Relaxed structures from a DFT study of SiMe3(OEt) adsorbed on bare Ru(0001)

They can include metastable forms and reference structures, such as a clean host or a free molecule. Learned potentials proposed many of the starting structures, and made any amorphous part.

A slab (C5H14ORu64Si), relaxed in vdW-DF2 with the first 32 atoms held:
85
Lattice="11.1785 0 0 -5.5893 9.6809 0 0 0 31.086" pbc="T T F"
Ru 0 1.613 5.181
Ru 2.795 1.613 5.181
Ru 5.589 1.613 5.181
Ru 8.384 1.613 5.181
Ru -1.398 4.034 5.181
Ru 1.398 4.034 5.181
Ru 4.191 4.034 5.181
Ru 6.987 4.034 5.181
Ru -2.795 6.455 5.181
Ru 0 6.455 5.181
Ru 2.795 6.455 5.181
Ru 5.589 6.455 5.181
Ru -4.191 8.874 5.181
Ru -1.398 8.874 5.181
Ru 1.398 8.874 5.181
Ru 4.191 8.874 5.181
Ru 1.398 0.807 7.384
Ru 4.191 0.807 7.384
Ru 6.987 0.807 7.384
Ru 9.782 0.807 7.384
Ru 0 3.227 7.384
Ru 2.795 3.227 7.384
Ru 5.589 3.227 7.384
Ru 8.384 3.227 7.384
Ru -1.398 5.647 7.384
Ru 1.398 5.647 7.384
Ru 4.191 5.647 7.384
Ru 6.987 5.647 7.384
Ru -2.795 8.068 7.384
Ru 0 8.068 7.384
Ru 2.795 8.068 7.384
Ru 5.589 8.068 7.384
Ru 0.006 1.602 9.578
Ru 2.801 1.613 9.561
Ru 5.599 1.607 9.583
Ru 8.389 1.614 9.586
Ru -1.391 4.031 9.579
Ru 1.406 4.035 9.578
Ru 4.192 4.03 9.584
Ru 6.996 4.027 9.581
Ru -2.79 6.448 9.577
Ru 0.006 6.452 9.58
Ru 2.804 6.453 9.572
Ru 5.596 6.458 9.574
Ru -4.194 8.87 9.581
Ru -1.378 8.873 9.589
Ru 1.398 8.868 9.581
Ru 4.205 8.867 9.567
Ru 1.423 0.83 11.727
Ru 4.19 0.822 11.732
Ru 6.993 0.805 11.695
Ru 9.781 0.811 11.692
Ru -0.021 3.24 11.69
Ru 2.793 3.208 11.738
Ru 5.626 3.241 11.69
Ru 8.387 3.229 11.707
Ru -1.387 5.636 11.697
Ru 4.188 5.642 11.695
Ru 6.992 5.63 11.691
Ru 1.396 5.655 11.697
Ru -2.781 8.033 11.698
Ru 0.022 8.057 11.702
Ru 2.781 8.064 11.696
Ru 5.573 8.056 11.794
C 2.817 1.628 13.579
H 1.958 1.098 14.017
H 3.729 1.139 13.963
H 2.814 2.653 13.986
H -2.68 8.082 13.979
Si 5.373 8.039 14.335
H 9.863 0.606 14.712
H 4.022 5.944 14.712
H 3.092 8.976 14.817
H 5.742 5.58 14.871
C -3.111 7.896 14.995
C 4.976 6.327 15.091
H -3.229 6.808 15.079
O -4.37 8.563 15.097
C 4.117 9.265 15.069
H -1.158 7.953 15.917
C -2.138 8.42 16.048
H -2.025 9.503 15.966
H 4.892 6.428 16.18
H 4.218 9.267 16.16
H -2.506 8.188 17.05
